Relaxed structures from a DFT study of these cases:
- the reaction Fe* + 2 Cl* + PMe3(g) → Fe vacancy + FeCl2(PMe3)(g) at a top Fe atom (originally bonded to 5 Cl) on FeCl2(10-14)
- a top Fe atom (originally bonded to 5 Cl) carrying 1 PMe3 on FeCl2(10-14)
- the etch reaction FeCl2(s) + PMe3(g) → FeCl2(PMe3)(g) of bulk FeCl2 (C2/m)
- the reaction Fe* + 2 Cl* → Fe vacancy + FeCl2(g) at a top Fe atom (originally bonded to 5 Cl) on FeCl2(10-14)
- the reaction Fe* + PMe3(g) → Fe(PMe3)* at a top Fe atom (originally bonded to 5 Cl) on FeCl2(10-14)
- the reaction Fe(PMe3)* + 2 Cl* → Fe vacancy + FeCl2(PMe3)(g) at a top Fe atom (originally bonded to 5 Cl) on FeCl2(10-14)

They can include metastable forms and reference structures, such as a clean host or a free molecule. Learned potentials proposed many of the starting structures, and made any amorphous part.

A slab (C3Cl48Fe24H9P, net moment 96 μB), relaxed in r2SCAN+rVV10 with the first 18 atoms held:
85
Lattice="12.7054 0 0 4.7494 11.7843 0 0 0 27.5" pbc="T T F"
Cl 12.694 0.236 6
Cl 2.897 2.197 6.006
Cl 5.807 4.163 6.002
Cl 8.714 6.128 6.001
Cl 11.624 8.093 6
Cl 14.535 10.052 6.007
Cl 7.803 0.85 6.391
Cl 10.709 2.814 6.392
Cl 13.62 4.779 6.391
Cl 3.822 6.742 6.392
Cl 6.731 8.708 6.392
Cl 9.64 10.672 6.392
Fe 10.369 0.434 6.54
Fe 13.275 2.403 6.539
Fe 3.48 4.364 6.538
Fe 6.388 6.33 6.539
Fe 9.296 8.295 6.538
Fe 12.207 10.258 6.539
Cl 10.177 0.483 8.925
Fe 7.791 0.961 8.864
Cl 5.411 1.41 8.885
Cl 13.079 2.444 8.924
Fe 10.698 2.92 8.866
Cl 8.317 3.375 8.901
Cl 3.283 4.422 8.919
Fe 13.604 4.886 8.861
Cl 11.22 5.337 8.899
Cl 6.184 6.379 8.919
Fe 3.8 6.867 8.858
Cl 14.122 7.304 8.896
Cl 9.1 8.342 8.918
Fe 6.709 8.815 8.88
Cl 4.337 9.285 8.909
Cl 12.017 10.304 8.919
Fe 9.633 10.777 8.854
Cl 7.236 11.231 8.917
Cl 2.91 1.876 11.307
Cl 5.804 3.828 11.345
Cl 14.516 9.711 11.339
Cl 9.644 10.84 11.345
Cl 7.783 1.022 11.364
Fe 5.338 1.431 11.382
Cl 10.692 2.983 11.367
Fe 8.258 3.39 11.398
Cl 13.597 4.95 11.359
Fe 11.159 5.354 11.394
Cl 8.7 5.784 11.351
Cl 3.798 6.931 11.355
Fe 14.062 7.326 11.397
Cl 11.598 7.747 11.353
Cl 6.72 8.852 11.371
Fe 4.296 9.316 11.408
Fe 7.191 11.258 11.398
Cl 4.763 11.661 11.543
Fe 2.914 2.071 13.681
Fe 5.827 4.019 13.726
Fe 8.728 5.98 13.73
Fe 11.63 7.934 13.733
Fe 14.536 9.889 13.706
Cl 7.244 11.304 13.831
Cl 5.265 1.512 13.868
Cl 8.163 3.458 13.883
Cl 11.058 5.412 13.881
Cl 13.954 7.35 13.872
Cl 4.131 9.233 13.904
Fe 4.792 11.734 14.149
Cl 10.431 0.337 14.226
Cl 13.404 2.347 14.172
Cl 3.605 4.294 14.291
Cl 6.507 6.254 14.307
Cl 9.405 8.21 14.307
Cl 12.319 10.149 14.318
H 6.918 9.645 16.361
P 5.227 11.36 16.506
H 5.317 8.946 16.597
H 2.577 0.72 16.792
C 5.981 9.752 16.909
H 1.213 1.777 17.176
H 15.743 10.65 17.225
C 1.607 0.768 17.292
H 11.207 0.602 17.437
C 16.444 11.419 17.553
H 6.175 9.67 17.981
H 1.744 0.543 18.352
H 16.694 11.256 18.604

A slab (C3Cl48Fe24H9P, net moment 96 μB), relaxed in r2SCAN+rVV10 with the first 18 atoms held:
85
Lattice="12.7054 0 0 4.7494 11.7843 0 0 0 27.5" pbc="T T F"
Cl 12.694 0.236 6
Cl 2.897 2.197 6.006
Cl 5.807 4.163 6.002
Cl 8.714 6.128 6.001
Cl 11.624 8.093 6
Cl 14.535 10.052 6.007
Cl 7.803 0.85 6.391
Cl 10.709 2.814 6.392
Cl 13.62 4.779 6.391
Cl 3.822 6.742 6.392
Cl 6.731 8.708 6.392
Cl 9.64 10.672 6.392
Fe 10.369 0.434 6.54
Fe 13.275 2.403 6.539
Fe 3.48 4.364 6.538
Fe 6.388 6.33 6.539
Fe 9.296 8.295 6.538
Fe 12.207 10.258 6.539
Cl 10.177 0.483 8.925
Fe 7.791 0.96 8.864
Cl 5.411 1.41 8.885
Cl 13.079 2.444 8.924
Fe 10.698 2.92 8.866
Cl 8.317 3.375 8.899
Cl 3.282 4.421 8.919
Fe 13.603 4.886 8.861
Cl 11.22 5.337 8.899
Cl 6.186 6.379 8.92
Fe 3.802 6.865 8.86
Cl 14.123 7.304 8.895
Cl 9.099 8.342 8.918
Fe 6.709 8.816 8.88
Cl 4.336 9.285 8.908
Cl 12.017 10.304 8.919
Fe 9.633 10.776 8.854
Cl 7.237 11.231 8.916
Cl 2.91 1.875 11.306
Cl 5.804 3.829 11.345
Cl 14.515 9.711 11.34
Cl 9.644 10.84 11.345
Cl 7.783 1.022 11.364
Fe 5.338 1.432 11.382
Cl 10.691 2.983 11.367
Fe 8.257 3.392 11.395
Cl 13.598 4.95 11.358
Fe 11.16 5.353 11.394
Cl 8.7 5.785 11.352
Cl 3.798 6.931 11.355
Fe 14.062 7.326 11.394
Cl 11.598 7.747 11.354
Cl 6.718 8.853 11.371
Fe 4.294 9.318 11.405
Fe 7.193 11.256 11.399
Cl 4.763 11.663 11.544
Fe 2.915 2.071 13.68
Fe 5.828 4.019 13.727
Fe 8.729 5.977 13.732
Fe 11.632 7.93 13.735
Fe 14.537 9.886 13.708
Cl 7.245 11.303 13.83
Cl 5.267 1.512 13.867
Cl 8.164 3.457 13.882
Cl 11.06 5.409 13.881
Cl 13.955 7.347 13.872
Cl 4.131 9.229 13.904
Fe 4.792 11.736 14.143
Cl 10.43 0.336 14.224
Cl 13.406 2.348 14.171
Cl 3.605 4.295 14.289
Cl 6.508 6.254 14.307
Cl 9.407 8.208 14.308
Cl 12.32 10.147 14.318
H 6.916 9.646 16.357
P 5.226 11.361 16.5
H 5.315 8.947 16.595
H 2.576 0.722 16.784
C 5.979 9.754 16.906
H 1.213 1.778 17.169
H 15.743 10.653 17.223
C 1.608 0.769 17.285
H 11.207 0.605 17.431
C 16.444 11.422 17.549
H 6.174 9.674 17.977
H 1.745 0.544 18.344
H 16.695 11.261 18.599

A slab (C3Cl48Fe24H9P, net moment 96 μB), relaxed in r2SCAN+rVV10 with the first 18 atoms held:
85
Lattice="12.7054 0 0 4.7494 11.7843 0 0 0 27.5" pbc="T T F"
Cl 12.694 0.236 6
Cl 2.897 2.197 6.006
Cl 5.807 4.163 6.002
Cl 8.714 6.128 6.001
Cl 11.624 8.093 6
Cl 14.535 10.052 6.007
Cl 7.803 0.85 6.391
Cl 10.709 2.814 6.392
Cl 13.62 4.779 6.391
Cl 3.822 6.742 6.392
Cl 6.731 8.708 6.392
Cl 9.64 10.672 6.392
Fe 10.369 0.434 6.54
Fe 13.275 2.403 6.539
Fe 3.48 4.364 6.538
Fe 6.388 6.33 6.539
Fe 9.296 8.295 6.538
Fe 12.207 10.258 6.539
Cl 10.177 0.483 8.925
Fe 7.791 0.96 8.864
Cl 5.411 1.41 8.885
Cl 13.079 2.444 8.923
Fe 10.698 2.92 8.866
Cl 8.316 3.375 8.9
Cl 3.282 4.421 8.919
Fe 13.604 4.886 8.862
Cl 11.22 5.338 8.898
Cl 6.185 6.379 8.92
Fe 3.801 6.866 8.86
Cl 14.122 7.305 8.895
Cl 9.099 8.342 8.918
Fe 6.709 8.816 8.881
Cl 4.336 9.286 8.907
Cl 12.017 10.304 8.919
Fe 9.632 10.777 8.854
Cl 7.236 11.231 8.915
Cl 2.91 1.877 11.306
Cl 5.804 3.828 11.344
Cl 14.514 9.711 11.338
Cl 9.642 10.84 11.345
Cl 7.783 1.021 11.363
Fe 5.338 1.432 11.382
Cl 10.692 2.984 11.366
Fe 8.259 3.39 11.396
Cl 13.596 4.95 11.358
Fe 11.158 5.355 11.391
Cl 8.699 5.784 11.352
Cl 3.798 6.932 11.355
Fe 14.061 7.327 11.393
Cl 11.598 7.748 11.353
Cl 6.718 8.854 11.371
Fe 4.293 9.319 11.404
Fe 7.191 11.257 11.397
Cl 4.762 11.664 11.541
Fe 2.915 2.072 13.679
Fe 5.828 4.021 13.725
Fe 8.73 5.978 13.731
Fe 11.632 7.932 13.734
Fe 14.535 9.89 13.706
Cl 7.243 11.304 13.83
Cl 5.265 1.513 13.868
Cl 8.164 3.457 13.882
Cl 11.06 5.41 13.88
Cl 13.955 7.35 13.871
Cl 4.13 9.233 13.902
Fe 4.791 11.736 14.146
Cl 10.43 0.338 14.226
Cl 13.405 2.348 14.175
Cl 3.605 4.297 14.284
Cl 6.508 6.254 14.308
Cl 9.407 8.209 14.309
Cl 12.318 10.15 14.315
H 6.887 9.62 16.355
P 5.227 11.364 16.502
H 5.276 8.95 16.609
H 2.598 0.691 16.775
C 5.956 9.746 16.91
H 1.252 1.772 17.159
H 15.735 10.696 17.235
C 1.631 0.757 17.278
H 11.231 0.645 17.439
C 16.451 11.453 17.557
H 6.159 9.668 17.98
H 1.767 0.535 18.338
H 16.704 11.29 18.606

A slab (C3Cl48Fe24H9P, net moment 92 μB), relaxed in r2SCAN+rVV10 with the first 18 atoms held:
85
Lattice="12.7054 0 0 4.7494 11.7843 0 0 0 27.5" pbc="T T F"
Cl 12.694 0.236 6
Cl 2.897 2.197 6.006
Cl 5.807 4.163 6.002
Cl 8.714 6.128 6.001
Cl 11.624 8.093 6
Cl 14.535 10.052 6.007
Cl 7.803 0.85 6.391
Cl 10.709 2.814 6.392
Cl 13.62 4.779 6.391
Cl 3.822 6.742 6.392
Cl 6.731 8.708 6.392
Cl 9.64 10.672 6.392
Fe 10.369 0.434 6.54
Fe 13.275 2.403 6.539
Fe 3.48 4.364 6.538
Fe 6.388 6.33 6.539
Fe 9.296 8.295 6.538
Fe 12.207 10.258 6.539
Cl 10.179 0.486 8.926
Fe 7.791 0.959 8.865
Cl 5.411 1.408 8.879
Cl 13.077 2.445 8.925
Fe 10.696 2.924 8.867
Cl 8.313 3.376 8.9
Cl 3.281 4.425 8.921
Fe 13.603 4.886 8.866
Cl 11.222 5.339 8.901
Cl 6.18 6.378 8.919
Fe 3.799 6.871 8.864
Cl 14.123 7.304 8.895
Cl 9.102 8.341 8.916
Fe 6.71 8.811 8.876
Cl 4.336 9.294 8.898
Cl 12.016 10.303 8.917
Fe 9.632 10.775 8.852
Cl 7.231 11.229 8.917
Cl 2.909 1.869 11.287
Cl 5.798 3.824 11.345
Cl 11.598 7.747 11.349
Cl 14.524 9.713 11.314
Cl 9.643 10.835 11.342
Cl 7.782 1.022 11.362
Fe 5.336 1.426 11.376
Cl 10.689 2.987 11.367
Fe 8.254 3.394 11.397
Cl 13.6 4.959 11.37
Fe 11.159 5.354 11.399
Cl 8.697 5.786 11.354
Cl 3.802 6.942 11.364
Fe 14.065 7.335 11.398
Cl 6.723 8.843 11.357
Fe 4.309 9.324 11.379
Fe 7.191 11.25 11.397
Cl 4.756 11.675 11.607
Fe 2.896 2.036 13.656
Fe 5.805 4.011 13.727
Fe 8.725 5.971 13.735
Fe 11.632 7.958 13.726
Fe 14.506 10.013 13.67
Cl 7.225 11.264 13.812
Cl 5.251 1.498 13.861
Cl 8.15 3.453 13.881
Cl 11.061 5.415 13.882
Cl 13.957 7.416 13.875
Cl 4.151 9.319 13.878
Cl 13.371 2.209 14.114
Fe 4.87 11.647 14.07
Cl 10.507 0.358 14.181
Cl 3.569 4.263 14.271
Cl 6.494 6.243 14.303
Cl 9.402 8.204 14.306
Cl 12.282 10.199 14.271
H 6.928 9.774 16.249
P 5.138 11.401 16.273
H 5.354 8.993 16.414
H 2.411 0.881 16.636
C 5.957 9.841 16.738
H 15.675 10.58 16.935
H 0.977 1.852 16.993
C 1.424 0.865 17.101
H 11.043 0.541 17.151
C 16.327 11.385 17.276
H 6.092 9.799 17.821
H 1.534 0.62 18.159
H 16.57 11.231 18.33

A slab (C3Cl48Fe24H9P, net moment 88 μB), relaxed in r2SCAN+rVV10 with the first 18 atoms held:
85
Lattice="12.7054 0 0 4.7494 11.7843 0 0 0 27.5" pbc="T T F"
Cl 12.694 0.236 6
Cl 2.897 2.197 6.006
Cl 5.807 4.163 6.002
Cl 8.714 6.128 6.001
Cl 11.624 8.093 6
Cl 14.535 10.052 6.007
Cl 7.803 0.85 6.391
Cl 10.709 2.814 6.392
Cl 13.62 4.779 6.391
Cl 3.822 6.742 6.392
Cl 6.731 8.708 6.392
Cl 9.64 10.672 6.392
Fe 10.369 0.434 6.54
Fe 13.275 2.403 6.539
Fe 3.48 4.364 6.538
Fe 6.388 6.33 6.539
Fe 9.296 8.295 6.538
Fe 12.207 10.258 6.539
Cl 10.176 0.483 8.926
Fe 7.79 0.961 8.865
Cl 5.411 1.41 8.885
Cl 13.08 2.443 8.924
Fe 10.699 2.92 8.866
Cl 8.316 3.376 8.898
Cl 3.282 4.422 8.919
Fe 13.603 4.886 8.861
Cl 11.22 5.336 8.901
Cl 6.183 6.379 8.919
Fe 3.8 6.866 8.861
Cl 14.123 7.304 8.897
Cl 9.1 8.343 8.918
Fe 6.709 8.814 8.881
Cl 4.337 9.287 8.903
Cl 12.017 10.305 8.919
Fe 9.634 10.777 8.853
Cl 7.234 11.231 8.919
Cl 2.907 1.875 11.305
Cl 5.802 3.83 11.341
Cl 11.596 7.746 11.349
Cl 14.515 9.712 11.332
Cl 9.644 10.842 11.346
Cl 7.783 1.026 11.365
Fe 5.337 1.432 11.383
Cl 10.689 2.982 11.367
Fe 8.255 3.398 11.391
Cl 13.599 4.951 11.359
Fe 11.16 5.351 11.396
Cl 8.701 5.789 11.352
Cl 3.798 6.933 11.357
Fe 14.059 7.328 11.399
Cl 6.722 8.849 11.369
Fe 4.299 9.312 11.393
Fe 7.194 11.255 11.396
Cl 4.758 11.656 11.565
Fe 2.908 2.089 13.675
Fe 5.827 4.036 13.721
Fe 8.736 5.982 13.731
Fe 11.637 7.939 13.727
Fe 14.533 9.944 13.695
Cl 7.238 11.306 13.823
Cl 5.255 1.527 13.868
Cl 8.16 3.462 13.879
Cl 11.062 5.405 13.88
Cl 13.949 7.362 13.872
Cl 4.116 9.243 13.897
Cl 13.411 2.355 14.189
Fe 4.797 11.747 14.168
Cl 10.44 0.357 14.258
Cl 3.602 4.317 14.269
Cl 6.515 6.265 14.309
Cl 9.416 8.209 14.32
Cl 12.312 10.17 14.29
H 6.996 9.709 16.354
H 5.419 8.941 16.529
P 5.234 11.351 16.511
H 2.54 0.779 16.831
C 6.042 9.762 16.882
H 1.137 1.78 17.223
H 15.779 10.538 17.203
C 1.566 0.783 17.325
H 11.168 0.494 17.45
C 16.445 11.329 17.55
H 6.215 9.656 17.955
H 1.703 0.545 18.382
H 16.696 11.155 18.598

A slab (C3Cl48Fe24H9P, net moment 92 μB), relaxed in r2SCAN+rVV10 with the first 18 atoms held:
85
Lattice="12.7054 0 0 4.7494 11.7843 0 0 0 27.5" pbc="T T F"
Cl 12.694 0.236 6
Cl 2.897 2.197 6.006
Cl 5.807 4.163 6.002
Cl 8.714 6.128 6.001
Cl 11.624 8.093 6
Cl 14.535 10.052 6.007
Cl 7.803 0.85 6.391
Cl 10.709 2.814 6.392
Cl 13.62 4.779 6.391
Cl 3.822 6.742 6.392
Cl 6.731 8.708 6.392
Cl 9.64 10.672 6.392
Fe 10.369 0.434 6.54
Fe 13.275 2.403 6.539
Fe 3.48 4.364 6.538
Fe 6.388 6.33 6.539
Fe 9.296 8.295 6.538
Fe 12.207 10.258 6.539
Cl 10.178 0.486 8.926
Fe 7.791 0.96 8.866
Cl 5.412 1.406 8.88
Cl 13.078 2.445 8.925
Fe 10.697 2.923 8.867
Cl 8.314 3.376 8.9
Cl 3.282 4.425 8.921
Fe 13.603 4.887 8.864
Cl 11.222 5.339 8.902
Cl 6.179 6.377 8.919
Fe 3.798 6.872 8.864
Cl 14.123 7.304 8.898
Cl 9.103 8.34 8.916
Fe 6.71 8.81 8.877
Cl 4.336 9.295 8.897
Cl 12.018 10.302 8.918
Fe 9.636 10.773 8.85
Cl 7.232 11.227 8.919
Cl 2.911 1.869 11.284
Cl 5.796 3.821 11.346
Cl 14.521 9.712 11.32
Cl 9.643 10.833 11.342
Cl 7.782 1.022 11.363
Fe 5.334 1.423 11.377
Cl 10.688 2.987 11.366
Fe 8.253 3.393 11.396
Cl 13.599 4.959 11.369
Fe 11.158 5.354 11.4
Cl 8.696 5.786 11.356
Cl 3.802 6.944 11.364
Fe 14.065 7.335 11.403
Cl 11.598 7.748 11.353
Cl 6.721 8.841 11.356
Fe 4.309 9.327 11.377
Fe 7.192 11.249 11.396
Cl 4.759 11.681 11.604
Fe 2.895 2.042 13.652
Fe 5.804 4.017 13.727
Fe 8.726 5.973 13.735
Fe 11.635 7.954 13.728
Fe 14.507 10.016 13.677
Cl 7.215 11.261 13.809
Cl 5.243 1.5 13.866
Cl 8.147 3.454 13.88
Cl 11.062 5.412 13.882
Cl 13.96 7.413 13.878
Cl 4.152 9.327 13.872
Cl 13.364 2.215 14.093
Fe 4.868 11.657 14.067
Cl 10.503 0.369 14.174
Cl 3.566 4.269 14.269
Cl 6.496 6.245 14.308
Cl 9.407 8.201 14.315
Cl 12.285 10.196 14.281
H 6.782 9.659 16.221
P 5.116 11.411 16.265
H 5.166 8.999 16.485
H 2.472 0.76 16.591
C 5.841 9.812 16.751
H 1.106 1.833 16.934
H 15.61 10.749 16.967
H 11.097 0.702 17.141
C 1.489 0.821 17.061
C 16.318 11.515 17.283
H 6.024 9.795 17.827
H 1.589 0.593 18.123
H 16.564 11.37 18.336

A slab (C3Cl48Fe24H9P, net moment 88 μB), relaxed in r2SCAN+rVV10 with the first 18 atoms held:
85
Lattice="12.7054 0 0 4.7494 11.7843 0 0 0 27.5" pbc="T T F"
Cl 12.694 0.236 6
Cl 2.897 2.197 6.006
Cl 5.807 4.163 6.002
Cl 8.714 6.128 6.001
Cl 11.624 8.093 6
Cl 14.535 10.052 6.007
Cl 7.803 0.85 6.391
Cl 10.709 2.814 6.392
Cl 13.62 4.779 6.391
Cl 3.822 6.742 6.392
Cl 6.731 8.708 6.392
Cl 9.64 10.672 6.392
Fe 10.369 0.434 6.54
Fe 13.275 2.403 6.539
Fe 3.48 4.364 6.538
Fe 6.388 6.33 6.539
Fe 9.296 8.295 6.538
Fe 12.207 10.258 6.539
Cl 10.177 0.483 8.926
Fe 7.791 0.961 8.865
Cl 5.411 1.41 8.885
Cl 13.079 2.443 8.924
Fe 10.699 2.92 8.866
Cl 8.317 3.376 8.898
Cl 3.282 4.422 8.919
Fe 13.603 4.885 8.861
Cl 11.221 5.336 8.9
Cl 6.183 6.378 8.919
Fe 3.8 6.867 8.861
Cl 14.123 7.304 8.897
Cl 9.101 8.343 8.917
Fe 6.71 8.813 8.881
Cl 4.337 9.286 8.904
Cl 12.018 10.304 8.919
Fe 9.635 10.777 8.852
Cl 7.235 11.231 8.918
Cl 2.908 1.875 11.305
Cl 5.802 3.829 11.342
Cl 11.596 7.745 11.35
Cl 14.516 9.711 11.336
Cl 9.645 10.841 11.344
Cl 7.783 1.025 11.364
Fe 5.337 1.431 11.383
Cl 10.69 2.981 11.367
Fe 8.255 3.397 11.392
Cl 13.599 4.951 11.359
Fe 11.16 5.351 11.396
Cl 8.701 5.788 11.352
Cl 3.798 6.932 11.357
Fe 14.059 7.328 11.4
Cl 6.723 8.848 11.368
Fe 4.3 9.311 11.395
Fe 7.194 11.254 11.394
Cl 4.758 11.656 11.567
Fe 2.91 2.085 13.676
Fe 5.828 4.034 13.722
Fe 8.736 5.981 13.732
Fe 11.638 7.938 13.727
Fe 14.536 9.943 13.7
Cl 7.241 11.3 13.821
Cl 5.257 1.524 13.868
Cl 8.161 3.461 13.878
Cl 11.061 5.406 13.878
Cl 13.95 7.363 13.872
Cl 4.118 9.245 13.896
Cl 13.413 2.355 14.189
Fe 4.801 11.748 14.171
Cl 10.443 0.354 14.273
Cl 3.604 4.313 14.273
Cl 6.515 6.263 14.311
Cl 9.417 8.208 14.321
Cl 12.312 10.17 14.291
H 6.916 9.614 16.326
P 5.263 11.361 16.511
H 5.305 8.945 16.582
H 2.645 0.669 16.761
C 5.99 9.736 16.89
H 1.314 1.76 17.164
C 1.685 0.742 17.276
H 15.777 10.7 17.266
H 11.289 0.645 17.49
C 16.503 11.448 17.587
H 6.2 9.643 17.958
H 1.832 0.515 18.334
H 16.77 11.269 18.631

A molecule (C3Cl2FeH9P, net moment 4 μB), relaxed in r2SCAN+rVV10:
16
C3Cl2FeH9P
Fe -0.713 -1.618 1.749
Cl 1.104 -2.493 2.536
Cl -2.864 -1.649 1.93
P -0.045 -0.079 0.087
C 1.033 1.268 0.673
C 0.918 -0.798 -1.281
C -1.417 0.78 -0.74
H 1.921 0.836 1.136
H 1.333 1.92 -0.15
H 0.508 1.857 1.425
H 0.318 -1.548 -1.797
H 1.802 -1.29 -0.873
H 1.226 -0.031 -1.994
H -1.049 1.476 -1.496
H -2.073 0.046 -1.207
H -2.002 1.323 0.003

A molecule (C3Cl2FeH9P, net moment 4 μB), relaxed in r2SCAN+rVV10:
16
C3Cl2FeH9P
Fe -1.934 -0.203 1.552
Cl -2.16 -2.323 1.926
Cl -2.745 1.736 2.043
P -0.101 0.003 0.075
C 0.334 1.712 -0.368
C 1.457 -0.705 0.699
C -0.308 -0.833 -1.529
H 0.568 2.271 0.538
H -0.523 2.191 -0.841
H 1.189 1.739 -1.046
H 2.255 -0.619 -0.04
H 1.755 -0.188 1.611
H 1.297 -1.756 0.94
H -0.517 -1.888 -1.355
H 0.589 -0.738 -2.144
H -1.156 -0.4 -2.061
